Relaxed structures from a DFT study of interstitial H at the coherent twin boundary on (111) in Si (Fd-3m)

They can include metastable forms, forms that only their symmetry keeps from distorting, and reference structures, such as a clean host or a free molecule. Many lattices were held, and may come from another functional. Learned potentials proposed many of the starting structures, and made any amorphous part.

A periodic cell with the fault and a point defect at one site (1 H and 288 Si atoms, charge +1), relaxed in r2SCAN:
289
Lattice="11.54 -6.6626 0 0 13.3252 0 0 0 37.7229" pbc="T T T"
H 0.055 0.005 1.162
Si 5.765 -3.325 2.34
Si 9.602 -3.327 2.343
Si 3.852 0.016 2.342
Si 7.692 0.004 2.341
Si 1.937 3.335 2.341
Si 5.773 3.337 2.34
Si 9.623 3.322 2.342
Si -0.001 6.662 2.34
Si 3.846 6.666 2.341
Si 7.684 6.679 2.342
Si 1.916 9.986 2.343
Si 0 0.005 2.747
Si 7.685 -4.433 3.139
Si 5.771 -1.107 3.132
Si 9.616 -1.104 3.133
Si 3.854 2.229 3.139
Si 7.692 2.223 3.132
Si 1.923 5.557 3.132
Si 5.767 5.556 3.132
Si 0 8.878 3.139
Si 3.847 8.886 3.132
Si 1.983 -1.141 3.192
Si -0.001 2.295 3.189
Si 9.556 5.521 3.184
Si 7.689 -4.435 5.494
Si 1.938 -1.115 5.543
Si 5.77 -1.105 5.489
Si 9.615 -1.106 5.49
Si -0.001 2.242 5.54
Si 3.85 2.227 5.494
Si 7.693 2.224 5.489
Si 9.603 5.549 5.537
Si 1.924 5.557 5.489
Si 5.768 5.557 5.49
Si 0 8.883 5.494
Si 3.846 8.886 5.49
Si 9.609 -5.544 6.289
Si 3.865 -2.227 6.297
Si 7.693 -2.215 6.277
Si 1.931 1.119 6.29
Si 5.771 1.114 6.277
Si 9.615 1.114 6.277
Si 3.846 4.448 6.277
Si 7.677 4.436 6.295
Si 0 4.467 6.296
Si 1.925 7.776 6.277
Si 5.768 7.776 6.277
Si 0 11.1 6.289
Si 9.613 -5.547 8.64
Si 3.852 -2.221 8.645
Si 7.692 -2.216 8.631
Si 1.925 1.116 8.641
Si 5.77 1.114 8.631
Si 9.615 1.114 8.631
Si 3.846 4.446 8.631
Si 7.687 4.442 8.643
Si 11.539 4.443 8.64
Si -0.001 4.452 8.644
Si 1.923 7.776 8.631
Si 5.768 7.776 8.631
Si 5.775 -3.331 9.424
Si 9.615 -3.324 9.421
Si -0.001 0.004 9.42
Si 3.849 0.003 9.422
Si 7.693 0.004 9.418
Si 1.924 3.338 9.422
Si 5.765 3.332 9.423
Si 9.614 3.333 9.421
Si -0.001 6.673 9.424
Si 3.846 6.666 9.418
Si 7.69 6.666 9.421
Si 1.925 9.995 9.421
Si 5.772 -3.33 11.796
Si 9.616 -3.328 11.794
Si -0.001 0.003 11.793
Si 3.847 0.002 11.794
Si 7.693 0.003 11.792
Si 1.923 3.335 11.794
Si 5.768 3.333 11.795
Si 9.615 3.333 11.794
Si 0 6.668 11.796
Si 3.846 6.665 11.792
Si 7.692 6.665 11.794
Si 1.923 9.996 11.794
Si 9.616 -5.55 12.578
Si 3.847 -2.219 12.578
Si 7.693 -2.218 12.58
Si 1.923 1.113 12.578
Si 5.77 1.112 12.58
Si 9.615 1.113 12.58
Si -0.001 4.445 12.578
Si 3.846 4.445 12.58
Si 7.692 4.443 12.578
Si 1.924 7.775 12.58
Si 5.769 7.774 12.58
Si -0.001 11.106 12.578
Si 9.617 -5.551 14.93
Si 3.847 -2.22 14.93
Si 7.694 -2.219 14.932
Si 1.924 1.112 14.93
Si 5.77 1.111 14.931
Si 9.616 1.112 14.931
Si 0 4.443 14.931
Si 3.847 4.443 14.931
Si 7.693 4.443 14.93
Si 1.924 7.774 14.931
Si 5.77 7.774 14.932
Si 0 11.106 14.93
Si 7.694 -4.441 15.712
Si 1.924 -1.109 15.711
Si 5.77 -1.11 15.712
Si 9.617 -1.109 15.712
Si 0 2.222 15.711
Si 3.847 2.222 15.712
Si 7.693 2.222 15.712
Si 1.923 5.553 15.712
Si 5.77 5.553 15.713
Si 9.617 5.553 15.711
Si 0 8.885 15.711
Si 3.847 8.885 15.712
Si 7.694 -4.442 18.066
Si 1.924 -1.11 18.065
Si 5.771 -1.11 18.066
Si 9.618 -1.11 18.066
Si 0.001 2.221 18.065
Si 3.848 2.221 18.066
Si 7.694 2.221 18.066
Si 1.924 5.552 18.066
Si 5.771 5.552 18.066
Si 9.618 5.552 18.065
Si 0.001 8.884 18.065
Si 3.848 8.884 18.066
Si 5.771 -3.332 18.848
Si 9.618 -3.332 18.848
Si 0.001 0 18.847
Si 3.847 0 18.847
Si 7.694 0 18.847
Si 1.924 3.331 18.847
Si 5.771 3.331 18.848
Si 9.618 3.331 18.847
Si 0.001 6.663 18.848
Si 3.848 6.662 18.847
Si 7.694 6.662 18.847
Si 1.924 9.994 18.847
Si 5.772 -3.332 21.201
Si 9.618 -3.332 21.201
Si 0.002 -0.001 21.201
Si 3.848 -0.001 21.201
Si 7.695 -0.001 21.201
Si 1.925 3.33 21.201
Si 5.772 3.331 21.201
Si 9.618 3.331 21.201
Si 0.002 6.662 21.201
Si 3.848 6.662 21.201
Si 7.695 6.662 21.201
Si 1.925 9.993 21.201
Si 9.618 -5.553 21.984
Si 3.848 -2.222 21.983
Si 7.695 -2.222 21.983
Si 1.925 1.11 21.983
Si 5.772 1.11 21.983
Si 9.618 1.11 21.983
Si 0.002 4.441 21.983
Si 3.848 4.441 21.983
Si 7.695 4.441 21.983
Si 1.925 7.772 21.983
Si 5.772 7.772 21.983
Si 0.002 11.104 21.983
Si 9.619 -5.553 24.337
Si 3.849 -2.222 24.337
Si 7.696 -2.222 24.336
Si 1.926 1.11 24.337
Si 5.773 1.11 24.336
Si 9.62 1.109 24.336
Si 0.003 4.441 24.337
Si 3.85 4.441 24.336
Si 7.696 4.441 24.337
Si 1.926 7.772 24.336
Si 5.773 7.772 24.336
Si 0.003 11.103 24.337
Si 7.696 -4.443 25.118
Si 1.926 -1.111 25.119
Si 5.773 -1.111 25.117
Si 9.619 -1.111 25.117
Si 0.002 2.22 25.119
Si 3.849 2.22 25.118
Si 7.696 2.219 25.117
Si 1.926 5.551 25.117
Si 5.772 5.552 25.117
Si 9.619 5.551 25.119
Si 0.002 8.882 25.118
Si 3.849 8.882 25.117
Si 7.695 -4.441 27.47
Si 1.927 -1.111 27.471
Si 5.773 -1.11 27.469
Si 9.619 -1.111 27.469
Si 0.003 2.221 27.471
Si 3.851 2.221 27.47
Si 7.697 2.22 27.469
Si 1.927 5.552 27.469
Si 5.773 5.553 27.469
Si 9.619 5.552 27.471
Si 0.003 8.882 27.47
Si 3.849 8.882 27.469
Si 5.771 -3.33 28.253
Si 9.619 -3.331 28.254
Si 0.003 0 28.256
Si 3.85 0 28.254
Si 7.696 0 28.256
Si 1.927 3.332 28.254
Si 5.775 3.332 28.252
Si 9.619 3.33 28.255
Si 0.003 6.66 28.253
Si 3.849 6.662 28.256
Si 7.695 6.663 28.255
Si 1.926 9.993 28.254
Si 5.767 -3.328 30.625
Si 9.617 -3.328 30.627
Si 0.002 0.001 30.629
Si 3.852 0.001 30.627
Si 7.696 0.001 30.63
Si 1.928 3.334 30.627
Si 5.778 3.335 30.624
Si 9.618 3.329 30.627
Si 0.002 6.657 30.624
Si 3.849 6.663 30.63
Si 7.693 6.664 30.627
Si 1.927 9.992 30.627
Si 7.69 -4.438 31.405
Si 1.928 -1.111 31.408
Si 5.773 -1.109 31.417
Si 9.618 -1.109 31.418
Si 0.002 2.225 31.408
Si 3.856 2.226 31.403
Si 7.696 2.221 31.417
Si 1.927 5.554 31.418
Si 5.772 5.554 31.417
Si 9.617 5.552 31.408
Si 0.003 8.878 31.404
Si 3.849 8.884 31.417
Si 7.678 -4.43 33.753
Si 1.933 -1.113 33.758
Si 5.773 -1.108 33.771
Si 9.617 -1.108 33.771
Si 0.002 2.232 33.759
Si 3.867 2.233 33.75
Si 7.695 2.221 33.771
Si 9.611 5.55 33.759
Si 1.926 5.555 33.771
Si 5.77 5.555 33.771
Si 0.002 8.865 33.752
Si 3.848 8.884 33.771
Si 9.605 -5.542 34.511
Si 1.941 1.122 34.505
Si 0.002 11.09 34.508
Si 3.852 -2.221 34.554
Si 7.695 -2.217 34.559
Si 5.773 1.111 34.559
Si 9.617 1.112 34.558
Si 0.002 4.448 34.554
Si 3.848 4.445 34.558
Si 7.691 4.442 34.554
Si 1.926 7.775 34.559
Si 5.77 7.774 34.558
Si 9.556 -5.514 36.864
Si 3.855 -2.222 36.909
Si 7.692 -2.217 36.916
Si 1.984 1.148 36.855
Si 5.771 1.113 36.916
Si 9.616 1.111 36.916
Si 3.848 4.446 36.916
Si 7.686 4.44 36.909
Si 0 4.454 36.909
Si 1.924 7.775 36.916
Si 5.768 7.776 36.916
Si 0 11.037 36.86
Si 0 0.003 37.3
Si 5.774 -3.331 37.708
Si 9.624 -3.315 37.707
Si 3.853 -0.009 37.706
Si 7.693 0.003 37.708
Si 1.917 3.346 37.705
Si 5.766 3.332 37.708
Si 9.602 3.333 37.706
Si 0 6.671 37.708
Si 3.846 6.666 37.708
Si 7.685 6.653 37.707
Si 1.938 9.998 37.707

A periodic cell with the fault and a point defect at one site (1 H and 288 Si atoms, charge +1), relaxed in r2SCAN:
289
Lattice="11.54 -6.6626 0 0 13.3252 0 0 0 37.7229" pbc="T T T"
Si 9.603 -3.287 -0.002
Si 3.854 -0.003 -0.001
Si 9.558 3.272 0.001
Si 1.94 3.378 -0.002
Si 7.687 6.66 -0.001
Si 1.984 9.931 0
Si 0.002 0.382 0.124
Si 5.769 -3.321 2.346
Si 7.693 0.01 2.348
Si 5.772 3.342 2.346
Si 0.001 6.664 2.347
Si 3.849 6.673 2.348
Si 9.61 -3.314 2.354
Si 0.001 0.039 2.431
Si 3.855 0.012 2.351
Si 1.932 3.348 2.354
Si 9.624 3.334 2.355
Si 7.686 6.675 2.351
Si 1.917 9.996 2.355
Si 7.691 -4.43 3.137
Si 1.938 -1.103 3.133
Si 5.774 -1.102 3.137
Si 9.615 -1.096 3.139
Si 3.852 2.232 3.137
Si 7.692 2.231 3.136
Si 1.927 5.566 3.14
Si 5.768 5.56 3.137
Si 9.604 5.561 3.134
Si 0.001 8.882 3.139
Si 3.85 8.894 3.136
Si 0.001 2.272 3.168
Si 7.693 -4.432 5.491
Si 1.924 -1.103 5.492
Si 5.771 -1.101 5.491
Si 9.616 -1.099 5.494
Si 0.001 2.243 5.516
Si 3.849 2.231 5.492
Si 7.695 2.231 5.491
Si 1.926 5.564 5.494
Si 5.77 5.562 5.491
Si 9.617 5.56 5.492
Si 0.001 8.89 5.494
Si 3.847 8.893 5.491
Si 9.615 -5.542 6.275
Si 3.849 -2.212 6.275
Si 7.694 -2.211 6.276
Si 1.927 1.12 6.275
Si 5.772 1.119 6.274
Si 9.616 1.121 6.277
Si 0.001 4.463 6.286
Si 3.848 4.451 6.276
Si 7.693 4.451 6.275
Si 1.926 7.783 6.277
Si 5.77 7.782 6.274
Si 0.001 11.112 6.273
Si 9.616 -5.545 8.628
Si 3.847 -2.212 8.628
Si 7.693 -2.213 8.628
Si 1.925 1.118 8.628
Si 5.771 1.119 8.627
Si 9.617 1.119 8.629
Si 0.001 4.454 8.636
Si 3.848 4.45 8.628
Si 7.694 4.451 8.627
Si 1.924 7.782 8.629
Si 5.77 7.782 8.627
Si 0.001 11.113 8.627
Si 5.77 -3.323 9.414
Si 9.617 -3.323 9.414
Si 0.001 0.008 9.413
Si 3.848 0.009 9.414
Si 7.694 0.008 9.414
Si 1.925 3.34 9.414
Si 5.771 3.34 9.413
Si 9.617 3.34 9.414
Si 0.001 6.675 9.418
Si 3.848 6.671 9.414
Si 7.693 6.671 9.414
Si 1.924 10.003 9.414
Si 5.77 -3.325 11.787
Si 9.617 -3.325 11.787
Si 0.001 0.006 11.787
Si 3.848 0.006 11.787
Si 7.694 0.006 11.787
Si 1.924 3.337 11.787
Si 5.771 3.337 11.787
Si 9.618 3.338 11.787
Si 0.001 6.67 11.791
Si 3.847 6.669 11.788
Si 7.694 6.669 11.787
Si 1.924 10.001 11.787
Si 9.617 -5.546 12.572
Si 3.847 -2.215 12.573
Si 7.693 -2.215 12.573
Si 1.924 1.116 12.573
Si 5.771 1.116 12.573
Si 9.616 1.117 12.574
Si 0 4.448 12.573
Si 3.847 4.448 12.573
Si 7.694 4.448 12.573
Si 1.925 7.78 12.574
Si 5.77 7.779 12.573
Si 0 11.111 12.573
Si 9.618 -5.548 14.925
Si 3.848 -2.216 14.926
Si 7.694 -2.216 14.926
Si 1.924 1.115 14.925
Si 5.771 1.115 14.926
Si 9.617 1.115 14.926
Si 0.001 4.446 14.926
Si 3.848 4.446 14.926
Si 7.694 4.446 14.926
Si 1.925 7.778 14.927
Si 5.771 7.778 14.926
Si 0.001 11.109 14.926
Si 7.694 -4.438 15.708
Si 1.924 -1.106 15.708
Si 5.771 -1.106 15.708
Si 9.618 -1.106 15.708
Si 0.001 2.225 15.707
Si 3.847 2.225 15.708
Si 7.694 2.225 15.708
Si 1.924 5.556 15.708
Si 5.771 5.556 15.708
Si 9.617 5.556 15.707
Si 0.001 8.888 15.708
Si 3.848 8.888 15.708
Si 7.695 -4.439 18.062
Si 1.925 -1.108 18.062
Si 5.771 -1.108 18.062
Si 9.618 -1.107 18.062
Si 0.001 2.224 18.062
Si 3.848 2.224 18.062
Si 7.695 2.224 18.062
Si 1.925 5.555 18.063
Si 5.771 5.555 18.062
Si 9.618 5.555 18.062
Si 0.001 8.886 18.063
Si 3.848 8.886 18.063
Si 5.771 -3.329 18.845
Si 9.618 -3.329 18.845
Si 0.001 0.002 18.845
Si 3.848 0.002 18.845
Si 7.695 0.003 18.845
Si 1.925 3.334 18.845
Si 5.771 3.334 18.845
Si 9.618 3.334 18.845
Si 0.001 6.665 18.845
Si 3.848 6.665 18.845
Si 7.695 6.665 18.845
Si 1.925 9.996 18.845
Si 5.771 -3.331 21.2
Si 9.618 -3.331 21.199
Si 0.002 0 21.2
Si 3.848 0 21.2
Si 7.695 0 21.2
Si 1.925 3.332 21.2
Si 5.772 3.332 21.2
Si 9.618 3.332 21.2
Si 0.002 6.663 21.2
Si 3.848 6.663 21.2
Si 7.695 6.663 21.199
Si 1.925 9.994 21.2
Si 9.618 -5.552 21.982
Si 3.848 -2.221 21.982
Si 7.694 -2.221 21.982
Si 1.925 1.11 21.982
Si 5.772 1.11 21.982
Si 9.618 1.111 21.982
Si 0.001 4.441 21.982
Si 3.848 4.442 21.982
Si 7.695 4.442 21.982
Si 1.925 7.773 21.982
Si 5.771 7.773 21.982
Si 0.002 11.104 21.982
Si 9.619 -5.554 24.337
Si 3.848 -2.223 24.337
Si 7.694 -2.223 24.336
Si 1.925 1.109 24.337
Si 5.772 1.108 24.337
Si 9.619 1.109 24.337
Si 0.002 4.439 24.336
Si 3.849 4.439 24.336
Si 7.696 4.44 24.337
Si 1.925 7.771 24.337
Si 5.772 7.771 24.337
Si 0.002 11.103 24.337
Si 1.925 -1.112 25.119
Si 5.772 -1.113 25.119
Si 9.618 -1.113 25.117
Si 0.002 2.218 25.119
Si 3.849 2.218 25.119
Si 7.695 2.219 25.119
Si 1.926 5.549 25.117
Si 5.772 5.55 25.119
Si 9.619 5.55 25.119
Si 0.002 8.881 25.119
Si 3.848 8.882 25.119
Si 7.695 8.881 25.119
Si 5.772 -1.114 27.472
Si 9.617 -1.116 27.469
Si 0.002 2.217 27.472
Si 3.849 2.217 27.472
Si 7.695 2.217 27.472
Si 1.927 5.547 27.469
Si 5.772 5.548 27.472
Si 9.619 5.549 27.472
Si 0.002 8.88 27.472
Si 3.849 8.88 27.472
Si 7.695 8.879 27.471
Si 1.925 12.212 27.472
Si 9.618 -3.336 28.257
Si 3.848 -0.004 28.258
Si 7.695 -0.004 28.258
Si 1.925 3.327 28.257
Si 5.771 3.327 28.259
Si 9.618 3.328 28.258
Si 0.002 6.655 28.25
Si 3.848 6.659 28.257
Si 7.695 6.658 28.258
Si 1.926 9.991 28.258
Si 5.772 9.99 28.259
Si 0.002 13.321 28.259
Si 9.617 -3.338 30.63
Si 3.85 -0.005 30.632
Si 7.695 -0.006 30.631
Si 1.926 3.325 30.63
Si 5.771 3.326 30.632
Si 9.616 3.325 30.632
Si 0.001 6.646 30.621
Si 3.848 6.657 30.631
Si 7.693 6.657 30.632
Si 1.927 9.988 30.632
Si 5.772 9.989 30.632
Si 0.001 13.321 30.634
Si 5.772 -1.116 31.419
Si 9.617 -1.118 31.417
Si 0.002 2.218 31.416
Si 3.848 2.215 31.419
Si 7.693 2.215 31.419
Si 1.926 5.545 31.416
Si 5.771 5.547 31.419
Si 9.618 5.548 31.418
Si 0.001 8.866 31.397
Si 3.85 8.877 31.419
Si 7.695 8.877 31.419
Si 1.925 12.211 31.419
Si 0.001 8.838 33.744
Si 1.939 -1.115 33.774
Si 5.774 -1.116 33.771
Si 9.615 -1.122 33.769
Si 0.001 2.226 33.769
Si 3.85 2.214 33.772
Si 7.69 2.212 33.771
Si 1.927 5.541 33.769
Si 5.768 5.547 33.771
Si 9.603 5.548 33.773
Si 3.851 8.875 33.771
Si 7.692 8.877 33.772
Si 0.001 11.073 34.479
Si 9.624 -5.552 34.551
Si 7.694 -2.228 34.56
Si 1.918 1.111 34.552
Si 5.77 1.103 34.562
Si 9.61 1.097 34.555
Si 0.001 4.443 34.561
Si 3.849 4.435 34.56
Si 7.687 4.432 34.556
Si 1.932 7.759 34.554
Si 5.773 7.765 34.562
Si 3.856 11.094 34.557
Si 0.001 10.725 36.784
Si 9.559 -5.493 36.905
Si 3.854 -2.217 36.908
Si 7.675 -2.212 36.915
Si 5.769 1.112 36.916
Si 9.602 1.066 36.91
Si 1.984 1.173 36.906
Si 0.001 4.447 36.916
Si 7.687 4.446 36.908
Si 3.868 4.451 36.914
Si 1.94 7.726 36.909
Si 5.773 7.776 36.916
H 0.021 12.206 37.343
Si 7.675 -0.008 37.716
Si 5.773 3.329 37.714
Si 0.001 6.658 37.715
Si 3.868 6.654 37.716
Si 5.769 9.993 37.714

A periodic cell with the fault and a point defect at one site (1 H and 288 Si atoms, charge +1), relaxed in r2SCAN:
289
Lattice="11.54 -6.6626 0 0 13.3252 0 0 0 37.7229" pbc="T T T"
Si 9.616 -3.336 2.327
Si 3.849 -0.046 2.3
Si 7.7 -0.008 2.328
Si 1.912 3.327 2.33
Si 5.787 3.328 2.332
Si 9.622 3.327 2.328
Si 0 6.656 2.329
Si 3.849 6.668 2.326
Si 7.698 6.656 2.329
Si 11.539 6.655 2.328
Si 1.923 9.984 2.326
Si 5.775 9.983 2.325
Si 3.85 2.189 3.036
Si 11.535 -4.451 3.114
Si 5.781 -1.125 3.111
Si 9.621 -1.118 3.119
Si 7.704 2.211 3.114
Si 9.618 5.545 3.119
Si 1.933 5.552 3.108
Si 5.766 5.554 3.11
Si 0.002 8.877 3.117
Si 3.849 8.885 3.118
Si 7.697 8.877 3.116
Si 1.918 12.202 3.112
Si 3.851 1.843 5.343
Si 7.717 -4.432 5.471
Si 11.535 -4.437 5.465
Si 5.79 -1.16 5.467
Si 9.622 -1.105 5.473
Si 7.701 2.225 5.466
Si 11.526 2.23 5.471
Si 1.868 5.608 5.462
Si 5.832 5.619 5.465
Si 9.617 5.554 5.473
Si 3.849 8.889 5.472
Si 1.912 12.174 5.467
H 3.922 3.329 5.885
Si 9.621 -5.555 6.27
Si 7.718 -2.229 6.272
Si 11.535 -2.223 6.279
Si 5.833 1.044 6.279
Si 1.867 1.056 6.282
Si 9.618 1.111 6.27
Si 7.701 4.44 6.279
Si 11.525 4.435 6.272
Si 1.912 7.815 6.276
Si 5.789 7.824 6.277
Si 3.849 11.101 6.271
Si 3.851 4.823 6.404
Si 9.619 -5.542 8.623
Si 3.848 -2.22 8.624
Si 7.696 -2.211 8.625
Si 11.534 -2.209 8.629
Si 1.932 1.113 8.634
Si 5.765 1.112 8.631
Si 9.618 1.121 8.623
Si 7.702 4.454 8.628
Si 1.917 7.788 8.63
Si 5.78 7.79 8.63
Si 0.001 11.115 8.624
Si 3.849 4.478 8.707
Si 5.775 -3.317 9.419
Si 9.615 -3.324 9.417
Si -0.001 0.01 9.416
Si 3.849 -0.003 9.419
Si 7.698 0.01 9.416
Si 11.538 0.011 9.418
Si 1.911 3.339 9.415
Si 5.786 3.338 9.413
Si 9.622 3.339 9.417
Si 3.849 6.712 9.446
Si 7.699 6.674 9.417
Si 1.921 10.007 9.418
Si 5.772 -3.321 11.793
Si 9.617 -3.324 11.791
Si 0.001 0.008 11.79
Si 3.847 0.006 11.793
Si 7.694 0.008 11.79
Si 1.923 3.338 11.792
Si 5.772 3.337 11.791
Si 9.618 3.339 11.79
Si -0.001 6.67 11.791
Si 3.847 6.682 11.814
Si 7.695 6.671 11.791
Si 1.923 10.004 11.792
Si 9.617 -5.545 12.578
Si 3.847 -2.214 12.579
Si 7.694 -2.212 12.578
Si 1.924 1.117 12.577
Si 5.771 1.116 12.578
Si 9.616 1.119 12.578
Si -0.001 4.449 12.577
Si 7.695 4.449 12.577
Si 3.847 4.45 12.576
Si 1.917 7.786 12.585
Si 5.776 7.786 12.585
Si 0 11.113 12.578
Si 9.617 -5.545 14.931
Si 3.846 -2.214 14.932
Si 7.693 -2.214 14.931
Si 1.923 1.117 14.931
Si 5.77 1.117 14.931
Si 9.616 1.117 14.931
Si 0 4.448 14.931
Si 3.847 4.448 14.93
Si 7.693 4.448 14.93
Si 1.921 7.781 14.936
Si 5.772 7.781 14.936
Si -0.001 11.112 14.931
Si 7.695 -4.434 15.716
Si 1.922 -1.104 15.713
Si 5.769 -1.104 15.714
Si 9.616 -1.104 15.713
Si 0 2.227 15.713
Si 3.846 2.227 15.713
Si 7.693 2.227 15.713
Si 11.537 2.229 15.716
Si 1.922 5.558 15.713
Si 5.77 5.558 15.713
Si 9.616 5.559 15.713
Si 3.846 8.89 15.715
Si 7.693 -4.436 18.07
Si 1.922 -1.105 18.068
Si 5.769 -1.105 18.068
Si 9.616 -1.105 18.068
Si -0.001 2.226 18.068
Si 3.846 2.226 18.068
Si 7.692 2.226 18.068
Si 11.538 2.226 18.07
Si 1.922 5.557 18.068
Si 5.769 5.557 18.068
Si 9.615 5.557 18.068
Si 3.845 8.889 18.069
Si 11.538 -6.658 18.851
Si 5.769 -3.327 18.852
Si 9.616 -3.326 18.852
Si 3.845 0.005 18.851
Si 7.692 0.005 18.851
Si 11.539 0.005 18.851
Si 1.922 3.336 18.851
Si 5.769 3.336 18.852
Si 9.615 3.336 18.852
Si 3.845 6.667 18.851
Si 7.692 6.667 18.851
Si 1.922 9.999 18.851
Si 5.769 -3.328 21.206
Si 9.616 -3.328 21.206
Si -0.001 0.003 21.206
Si 3.846 0.003 21.206
Si 7.692 0.003 21.206
Si 1.923 3.334 21.206
Si 5.769 3.334 21.206
Si 9.615 3.334 21.206
Si -0.001 6.665 21.206
Si 3.846 6.665 21.206
Si 7.692 6.665 21.206
Si 1.922 9.997 21.206
Si 9.616 -5.55 21.988
Si 3.846 -2.218 21.989
Si 7.692 -2.218 21.989
Si 1.922 1.113 21.989
Si 5.769 1.113 21.989
Si 9.615 1.113 21.989
Si -0.001 4.444 21.989
Si 3.845 4.444 21.989
Si 7.692 4.444 21.989
Si 11.539 4.444 21.989
Si 1.922 7.776 21.989
Si 5.769 7.775 21.989
Si 9.617 -5.551 24.343
Si 3.847 -2.22 24.343
Si 7.693 -2.22 24.343
Si 1.923 1.112 24.343
Si 5.77 1.112 24.344
Si 9.616 1.112 24.343
Si 0 4.443 24.343
Si 3.846 4.443 24.344
Si 7.693 4.443 24.344
Si 1.923 7.774 24.343
Si 5.77 7.774 24.343
Si 0 11.106 24.343
Si 7.693 -4.441 25.125
Si 1.923 -1.109 25.125
Si 5.77 -1.11 25.126
Si 9.616 -1.109 25.126
Si 0 2.222 25.125
Si 3.846 2.222 25.126
Si 7.693 2.222 25.126
Si 1.923 5.553 25.125
Si 5.77 5.553 25.125
Si 9.616 5.553 25.125
Si -0.001 8.885 25.125
Si 3.846 8.884 25.125
Si 7.694 -4.442 27.478
Si 1.924 -1.111 27.478
Si 5.771 -1.111 27.478
Si 9.617 -1.111 27.478
Si 0 2.221 27.478
Si 3.847 2.221 27.478
Si 7.694 2.221 27.478
Si 1.923 5.552 27.478
Si 5.77 5.552 27.478
Si 9.617 5.552 27.478
Si 0 8.883 27.478
Si 3.847 8.883 27.478
Si 5.77 -3.332 28.264
Si 9.617 -3.332 28.264
Si 0 0 28.264
Si 3.847 -0.001 28.264
Si 7.694 -0.001 28.264
Si 1.924 3.331 28.264
Si 5.77 3.33 28.264
Si 9.617 3.331 28.264
Si 0 6.662 28.264
Si 3.847 6.661 28.263
Si 7.694 6.662 28.264
Si 1.924 9.993 28.264
Si 9.617 -3.333 30.637
Si 3.847 -0.002 30.638
Si 7.694 -0.002 30.637
Si 1.924 3.329 30.638
Si 5.771 3.328 30.638
Si 9.617 3.329 30.637
Si 0.001 6.66 30.638
Si 3.847 6.659 30.636
Si 7.694 6.66 30.637
Si 1.924 9.992 30.637
Si 5.771 9.991 30.637
Si 0 13.323 30.637
Si 5.771 -1.113 31.423
Si 9.618 -1.113 31.423
Si 0 2.218 31.423
Si 3.847 2.218 31.424
Si 7.695 2.218 31.423
Si 1.924 5.549 31.423
Si 5.771 5.549 31.423
Si 9.617 5.55 31.423
Si 0.001 8.881 31.423
Si 3.847 8.879 31.42
Si 7.694 8.881 31.423
Si 1.924 12.213 31.423
Si 5.772 -1.115 33.776
Si 9.618 -1.114 33.776
Si 0 2.216 33.775
Si 3.848 2.217 33.776
Si 7.695 2.216 33.775
Si 1.924 5.548 33.776
Si 5.771 5.547 33.775
Si 9.617 5.548 33.776
Si 0.001 8.879 33.775
Si 3.848 8.876 33.771
Si 7.694 8.879 33.775
Si 1.924 12.211 33.775
Si 7.695 -2.225 34.557
Si 1.924 1.107 34.558
Si 5.772 1.107 34.558
Si 9.619 1.106 34.558
Si 0.002 4.437 34.558
Si 3.848 4.437 34.559
Si 7.694 4.437 34.558
Si 1.924 7.768 34.557
Si 5.772 7.768 34.556
Si 9.617 7.769 34.558
Si 0.001 11.1 34.557
Si 3.848 11.096 34.55
Si 7.695 -2.226 36.912
Si 1.923 1.104 36.912
Si 5.774 1.105 36.913
Si 9.619 1.105 36.913
Si 0 4.436 36.912
Si 3.848 4.438 36.914
Si 7.697 4.436 36.913
Si 1.924 7.767 36.911
Si 5.773 7.767 36.91
Si 9.618 7.768 36.913
Si 0.002 11.099 36.912
Si 3.849 11.088 36.902
Si 9.618 -3.337 37.696
Si 3.849 -0.017 37.674
Si 7.697 -0.006 37.696
Si 1.925 3.327 37.696
Si 5.772 3.328 37.697
Si 9.619 3.326 37.696
Si 0.002 6.657 37.696
Si 3.849 6.66 37.694
Si 7.695 6.657 37.696
Si 1.924 9.987 37.694
Si 5.774 9.986 37.694
Si 0.001 13.319 37.696
